Relaxed crystal structures

FeSn2 (I4/mcm), relaxed in PBE:
{"group": "I4/mcm", "cell": {"a": 6.565, "c": 5.333}, "sites": [["Fe", "4a", 0, 0, 0.25], ["Sn", "8h", 0.1619, 0.6619, 0]]}

Cr3Fe2Sn3 (P63/mmc), relaxed in PBE:
{"group": "P6_3/mmc", "cell": {"a": 4.389, "c": 15.895}, "sites": [["Cr", "2a", 0, 0, 0], ["Cr", "4e", 0, 0, 0.1638], ["Sn", "4f", "1/3", "2/3", 0.0811], ["Fe", "4f", "1/3", "2/3", 0.9087], ["Sn", "2d", "1/3", "2/3", 0.75]]}
